Relaxed surfaces of GaAlO3 (P21/c)

Miller indices refer to the conventional cell with roughly a = 7.2 Å, b = 4.9 Å, c = 5.2 Å, beta = 95.6°. A slab's termination, or an adsorbate's site, needn't be the most stable one. Unless it was free, the lattice is the bulk crystal's, which may come from another functional.

A (10-1) slab (8 Al, 8 Ga and 24 O atoms), relaxed in r2SCAN:
40
Lattice="4.8683 0 0 0 8.4473 0 0 0 22.271" pbc="T T F"
Ga 2.436 7.01 7.642
O 4.202 6.985 7.727
O 1.675 0.149 7.832
O 3.942 1.424 7.823
Al 4.864 2.848 7.805
O 4.004 4.306 7.824
O 1.547 5.499 7.824
O 1.687 2.768 7.912
Ga 4.864 0.032 8.639
Al 2.44 4.195 8.735
Al 2.442 1.436 9.02
Ga 4.865 5.618 9.02
O 3.355 0.065 10.009
O 3.254 2.904 9.982
O 0.925 4.16 10.023
O 3.151 5.529 9.977
O 0.71 7.168 10.044
O 0.78 1.342 10.055
Ga 2.432 7.075 10.873
Al 0.005 2.797 10.953
Al 4.863 0.042 11.318
Ga 2.436 4.212 11.398
O 4.088 1.497 12.216
O 4.158 4.119 12.227
O 3.943 7.127 12.248
O 1.513 2.774 12.262
O 1.718 5.757 12.294
O 1.614 8.383 12.289
Al 2.426 1.403 13.251
Ga 0.003 5.668 13.251
Al 2.428 7.091 13.536
Ga 0.004 2.807 13.632
O 3.181 0.071 14.359
O 0.926 1.415 14.448
O 3.193 2.691 14.439
O 3.321 5.788 14.447
O 0.864 6.98 14.447
O 0.667 4.302 14.544
Al 0.004 8.438 14.466
Ga 2.432 4.276 14.629

A (10-1) slab with OH added as an adsorbate (16 Al, 16 Ga, 1 H and 49 O atoms, net moment 1 μB), relaxed in r2SCAN with the first 40 atoms held:
82
Lattice="-9.7365 0 0 -4.8683 -8.4473 0 0 0 22.271" pbc="T T F"
Ga -7.301 -1.437 6.392
Ga -2.432 -1.437 6.392
O -10.403 -1.463 6.477
O -5.535 -1.463 6.477
O -12.93 -8.299 6.582
O -8.061 -8.299 6.582
O -10.663 -7.023 6.573
O -5.795 -7.023 6.573
Al -9.741 -5.599 6.555
Al -4.872 -5.599 6.555
O -10.6 -4.141 6.574
O -5.732 -4.141 6.574
O -8.189 -2.948 6.574
O -3.321 -2.948 6.574
O -12.918 -5.679 6.662
O -8.05 -5.679 6.662
Ga -9.74 -8.415 7.389
Ga -4.872 -8.415 7.389
Al -12.164 -4.252 7.485
Al -7.296 -4.252 7.485
Al -12.163 -7.011 7.77
Al -7.294 -7.011 7.77
Ga -9.74 -2.829 7.77
Ga -4.872 -2.829 7.77
O -11.351 -5.544 8.732
O -6.483 -5.544 8.732
O -6.586 -2.918 8.727
O -1.718 -2.918 8.727
O -11.249 -8.382 8.759
O -6.381 -8.382 8.759
O -13.824 -7.105 8.805
O -8.956 -7.105 8.805
O -8.811 -4.287 8.773
O -3.943 -4.287 8.773
O -9.027 -1.28 8.794
O -4.158 -1.28 8.794
Ga -7.305 -1.373 9.623
Ga -2.436 -1.373 9.623
Al -9.731 -5.65 9.703
Al -4.863 -5.65 9.703
Al -9.712 -8.393 10.097
Al -4.877 -8.416 10.063
Ga -12.166 -4.232 10.146
Ga -7.29 -4.255 10.155
O -10.522 -6.937 10.929
O -5.636 -6.962 10.975
O -8.215 -5.692 11.016
O -3.35 -5.68 11.002
O -10.45 -4.344 10.982
O -5.57 -4.332 10.992
O -8.017 -2.709 11.039
O -5.799 -1.315 11.014
O -0.904 -1.335 11.009
O -8.115 -0.087 11.03
O -3.21 -0.087 11.002
O -3.155 -2.7 11.052
Al -12.157 -7.049 11.924
Al -7.322 -7.085 12.015
Ga -9.74 -2.816 12
Ga -4.837 -2.781 12.073
Al -7.317 -1.43 12.269
Al -2.458 -1.363 12.292
Ga -9.714 -5.716 12.389
Ga -4.849 -5.672 12.385
O -11.285 -8.438 12.959
O -6.541 -8.402 13.116
O -13.625 -7.087 13.169
O -8.805 -7.107 13.173
O -11.401 -5.814 13.187
O -6.524 -5.796 13.202
O -11.281 -2.683 13.194
O -6.417 -2.699 13.205
O -8.847 -1.495 13.206
O -4.004 -1.46 13.202
Al -9.719 -0.044 13.179
O -9.067 -4.19 13.286
O -4.175 -4.187 13.309
Ga -12.141 -4.211 13.378
Ga -7.301 -4.218 13.392
Al -4.804 -0.039 13.798
O -5.261 -0.032 15.465
H -10.32 -7.653 15.911

A (10-1) slab with OH added as an adsorbate (16 Al, 16 Ga, 1 H and 49 O atoms, net moment 1 μB), relaxed in r2SCAN with the first 40 atoms held:
82
Lattice="-9.7365 0 0 -4.8683 -8.4473 0 0 0 22.271" pbc="T T F"
Ga -7.301 -1.437 6.392
Ga -2.432 -1.437 6.392
O -10.403 -1.463 6.477
O -5.535 -1.463 6.477
O -12.93 -8.299 6.582
O -8.061 -8.299 6.582
O -10.663 -7.023 6.573
O -5.795 -7.023 6.573
Al -9.741 -5.599 6.555
Al -4.872 -5.599 6.555
O -10.6 -4.141 6.574
O -5.732 -4.141 6.574
O -8.189 -2.948 6.574
O -3.321 -2.948 6.574
O -12.918 -5.679 6.662
O -8.05 -5.679 6.662
Ga -9.74 -8.415 7.389
Ga -4.872 -8.415 7.389
Al -12.164 -4.252 7.485
Al -7.296 -4.252 7.485
Al -12.163 -7.011 7.77
Al -7.294 -7.011 7.77
Ga -9.74 -2.829 7.77
Ga -4.872 -2.829 7.77
O -11.351 -5.544 8.732
O -6.483 -5.544 8.732
O -6.586 -2.918 8.727
O -1.718 -2.918 8.727
O -11.249 -8.382 8.759
O -6.381 -8.382 8.759
O -13.824 -7.105 8.805
O -8.956 -7.105 8.805
O -8.811 -4.287 8.773
O -3.943 -4.287 8.773
O -9.027 -1.28 8.794
O -4.158 -1.28 8.794
Ga -7.305 -1.373 9.623
Ga -2.436 -1.373 9.623
Al -9.731 -5.65 9.703
Al -4.863 -5.65 9.703
Al -9.763 -8.404 10.081
Al -4.881 -8.393 10.063
Ga -7.298 -4.24 10.148
Ga -12.173 -4.275 10.17
O -10.44 -4.335 10.93
O -10.535 -6.952 10.967
O -5.669 -6.955 10.977
O -8.24 -5.663 11.017
O -3.391 -5.692 10.986
O -5.585 -4.317 10.984
O -8.03 -2.69 11.033
O -5.804 -1.329 11.013
O -0.948 -1.304 10.988
O -8.144 -0.066 11.049
O -3.267 -0.061 11.032
O -3.145 -2.702 11.08
Ga -9.758 -2.791 11.912
Al -12.209 -7.022 12.017
Al -7.339 -7.015 12.005
Ga -4.889 -2.798 12.091
Al -7.349 -1.358 12.289
Al -2.511 -1.292 12.271
Ga -9.806 -5.622 12.389
Ga -4.869 -5.613 12.395
O -1.719 -2.795 12.965
O -11.477 -8.381 13.126
O -6.596 -8.381 13.125
O -11.479 -5.729 13.142
Al -4.9 -8.445 13.176
O -13.713 -7.028 13.203
O -8.853 -7.014 13.195
O -6.571 -5.747 13.185
O -6.474 -2.659 13.221
O -8.96 -1.489 13.166
O -4.046 -1.432 13.209
Al -9.79 -8.428 13.267
O -9.131 -4.12 13.287
O -4.21 -4.145 13.302
Ga -7.361 -4.177 13.389
Ga -2.508 -4.268 13.926
O -11.941 -3.913 15.653
H -11.059 -4.185 15.92

A (10-1) slab (16 Al, 16 Ga and 48 O atoms), relaxed in r2SCAN with the first 40 atoms held:
80
Lattice="-9.7365 0 0 -4.8683 -8.4473 0 0 0 22.271" pbc="T T F"
Ga -7.301 -1.437 6.392
Ga -2.432 -1.437 6.392
O -10.403 -1.463 6.477
O -5.535 -1.463 6.477
O -12.93 -8.299 6.582
O -8.061 -8.299 6.582
O -10.663 -7.023 6.573
O -5.795 -7.023 6.573
Al -9.741 -5.599 6.555
Al -4.872 -5.599 6.555
O -10.6 -4.141 6.574
O -5.732 -4.141 6.574
O -8.189 -2.948 6.574
O -3.321 -2.948 6.574
O -12.918 -5.679 6.662
O -8.05 -5.679 6.662
Ga -9.74 -8.415 7.389
Ga -4.872 -8.415 7.389
Al -12.164 -4.252 7.485
Al -7.296 -4.252 7.485
Al -12.163 -7.011 7.77
Al -7.294 -7.011 7.77
Ga -9.74 -2.829 7.77
Ga -4.872 -2.829 7.77
O -11.351 -5.544 8.732
O -6.483 -5.544 8.732
O -6.586 -2.918 8.727
O -1.718 -2.918 8.727
O -11.249 -8.382 8.759
O -6.381 -8.382 8.759
O -13.824 -7.105 8.805
O -8.956 -7.105 8.805
O -8.811 -4.287 8.773
O -3.943 -4.287 8.773
O -9.027 -1.28 8.794
O -4.158 -1.28 8.794
Ga -7.305 -1.373 9.623
Ga -2.436 -1.373 9.623
Al -9.731 -5.65 9.703
Al -4.863 -5.65 9.703
Al -9.741 -8.405 10.069
Al -4.874 -8.405 10.07
Ga -12.168 -4.237 10.149
Ga -7.3 -4.235 10.149
O -10.517 -6.95 10.967
O -5.649 -6.95 10.967
O -8.224 -5.672 11.012
O -3.357 -5.674 11.012
O -10.447 -4.328 10.977
O -5.578 -4.328 10.977
O -8.019 -2.689 11.045
O -3.15 -2.691 11.045
O -5.793 -1.319 10.998
O -0.926 -1.32 10.999
O -8.122 -0.064 11.04
O -3.254 -0.064 11.04
Al -12.179 -7.043 12.003
Al -7.31 -7.043 12.001
Ga -9.734 -2.778 12.004
Ga -4.865 -2.778 12.002
Al -7.31 -1.355 12.287
Al -2.44 -1.354 12.288
Ga -9.733 -5.639 12.383
Ga -4.864 -5.639 12.384
O -11.425 -8.375 13.109
O -6.555 -8.374 13.109
O -13.679 -7.03 13.199
O -8.81 -7.03 13.196
O -11.412 -5.755 13.188
O -6.543 -5.755 13.19
O -6.416 -2.658 13.198
O -1.547 -2.657 13.2
O -8.873 -1.466 13.199
O -4.005 -1.466 13.196
Al -9.733 -0.007 13.22
Al -4.866 -0.007 13.217
O -9.071 -4.144 13.295
O -4.203 -4.144 13.295
Ga -7.305 -4.169 13.378
Ga -2.437 -4.168 13.379

A (10-1) slab (16 Al, 16 Ga and 48 O atoms), relaxed in HSE06+D4 with the first 40 atoms held:
80
Lattice="-9.7365 0 0 -4.8683 -8.4473 0 0 0 22.271" pbc="T T F"
Ga -7.301 -1.437 6.392
Ga -2.432 -1.437 6.392
O -10.403 -1.463 6.477
O -5.535 -1.463 6.477
O -12.93 -8.299 6.582
O -8.061 -8.299 6.582
O -10.663 -7.023 6.573
O -5.795 -7.023 6.573
Al -9.741 -5.599 6.555
Al -4.872 -5.599 6.555
O -10.6 -4.141 6.574
O -5.732 -4.141 6.574
O -8.189 -2.948 6.574
O -3.321 -2.948 6.574
O -12.918 -5.679 6.662
O -8.05 -5.679 6.662
Ga -9.74 -8.415 7.389
Ga -4.872 -8.415 7.389
Al -12.164 -4.252 7.485
Al -7.296 -4.252 7.485
Al -12.163 -7.011 7.77
Al -7.294 -7.011 7.77
Ga -9.74 -2.829 7.77
Ga -4.872 -2.829 7.77
O -11.351 -5.544 8.732
O -6.483 -5.544 8.732
O -6.586 -2.918 8.727
O -1.718 -2.918 8.727
O -11.249 -8.382 8.759
O -6.381 -8.382 8.759
O -13.824 -7.105 8.805
O -8.956 -7.105 8.805
O -8.811 -4.287 8.773
O -3.943 -4.287 8.773
O -9.027 -1.28 8.794
O -4.158 -1.28 8.794
Ga -7.305 -1.373 9.623
Ga -2.436 -1.373 9.623
Al -9.731 -5.65 9.703
Al -4.863 -5.65 9.703
Al -9.742 -8.401 10.042
Al -4.874 -8.401 10.042
Ga -12.167 -4.241 10.128
Ga -7.299 -4.241 10.128
O -10.514 -6.956 10.95
O -5.646 -6.956 10.95
O -8.225 -5.672 10.99
O -3.356 -5.672 10.99
O -10.447 -4.331 10.955
O -5.579 -4.331 10.955
O -8.013 -2.691 11.019
O -3.145 -2.691 11.019
O -5.788 -1.31 10.982
O -0.92 -1.31 10.982
O -8.132 -0.065 11.022
O -3.264 -0.065 11.022
Al -12.18 -7.043 11.974
Al -7.312 -7.043 11.974
Ga -9.73 -2.782 11.966
Ga -4.862 -2.782 11.966
Al -7.307 -1.357 12.266
Al -2.439 -1.357 12.266
Ga -9.732 -5.64 12.361
Ga -4.864 -5.64 12.361
O -11.423 -8.374 13.067
O -6.555 -8.374 13.067
O -11.414 -5.752 13.148
O -6.546 -5.752 13.148
Al -9.729 -0.012 13.089
Al -4.861 -0.012 13.089
O -13.678 -7.035 13.153
O -8.81 -7.035 13.153
O -6.413 -2.665 13.155
O -1.545 -2.665 13.155
O -8.875 -1.471 13.152
O -4.007 -1.471 13.152
Ga -7.305 -4.169 13.332
Ga -2.437 -4.169 13.332
O -9.066 -4.144 13.253
O -4.197 -4.144 13.253

A (10-1) slab with OH added as an adsorbate (16 Al, 16 Ga, 1 H and 49 O atoms, net moment 1 μB), relaxed in HSE06+D4 with the first 40 atoms held:
82
Lattice="-9.7365 0 0 -4.8683 -8.4473 0 0 0 22.271" pbc="T T F"
Ga -7.301 -1.437 6.392
Ga -2.432 -1.437 6.392
O -10.403 -1.463 6.477
O -5.535 -1.463 6.477
O -12.93 -8.299 6.582
O -8.061 -8.299 6.582
O -10.663 -7.023 6.573
O -5.795 -7.023 6.573
Al -9.741 -5.599 6.555
Al -4.872 -5.599 6.555
O -10.6 -4.141 6.574
O -5.732 -4.141 6.574
O -8.189 -2.948 6.574
O -3.321 -2.948 6.574
O -12.918 -5.679 6.662
O -8.05 -5.679 6.662
Ga -9.74 -8.415 7.389
Ga -4.872 -8.415 7.389
Al -12.164 -4.252 7.485
Al -7.296 -4.252 7.485
Al -12.163 -7.011 7.77
Al -7.294 -7.011 7.77
Ga -9.74 -2.829 7.77
Ga -4.872 -2.829 7.77
O -11.351 -5.544 8.732
O -6.483 -5.544 8.732
O -6.586 -2.918 8.727
O -1.718 -2.918 8.727
O -11.249 -8.382 8.759
O -6.381 -8.382 8.759
O -13.824 -7.105 8.805
O -8.956 -7.105 8.805
O -8.811 -4.287 8.773
O -3.943 -4.287 8.773
O -9.027 -1.28 8.794
O -4.158 -1.28 8.794
Ga -7.305 -1.373 9.623
Ga -2.436 -1.373 9.623
Al -9.731 -5.65 9.703
Al -4.863 -5.65 9.703
Al -4.879 -8.41 10.009
Al -9.712 -8.393 10.085
Ga -7.288 -4.267 10.138
Ga -12.164 -4.233 10.127
O -10.528 -6.94 10.91
O -5.626 -6.986 10.964
O -8.219 -5.7 10.995
O -3.353 -5.672 10.969
O -10.451 -4.347 10.961
O -5.57 -4.342 10.971
O -8.01 -2.72 11.006
O -3.145 -2.695 11.023
O -5.812 -1.298 11.016
O -0.868 -1.307 11.015
O -8.14 -0.085 11.017
O -3.21 -0.096 10.973
Al -12.171 -7.032 11.877
Al -7.33 -7.097 11.994
Ga -9.732 -2.835 11.981
Ga -4.835 -2.785 12.036
Al -7.319 -1.466 12.246
Al -2.463 -1.365 12.281
Ga -9.717 -5.734 12.367
Ga -4.848 -5.677 12.378
Al -9.719 -0.062 12.854
O -6.399 -0.007 12.903
O -6.54 -8.402 13.064
O -13.623 -7.108 13.09
O -8.808 -7.121 13.138
O -11.408 -5.822 13.145
O -11.282 -2.697 13.146
O -8.852 -1.503 13.141
O -6.529 -5.8 13.158
O -9.065 -4.207 13.249
O -6.416 -2.72 13.168
O -4.006 -1.473 13.167
Ga -12.139 -4.218 13.342
O -4.167 -4.188 13.264
Ga -7.304 -4.231 13.365
Al -4.772 -0.053 13.79
O -5.288 -0.069 15.414
H -10.466 -7.739 15.872
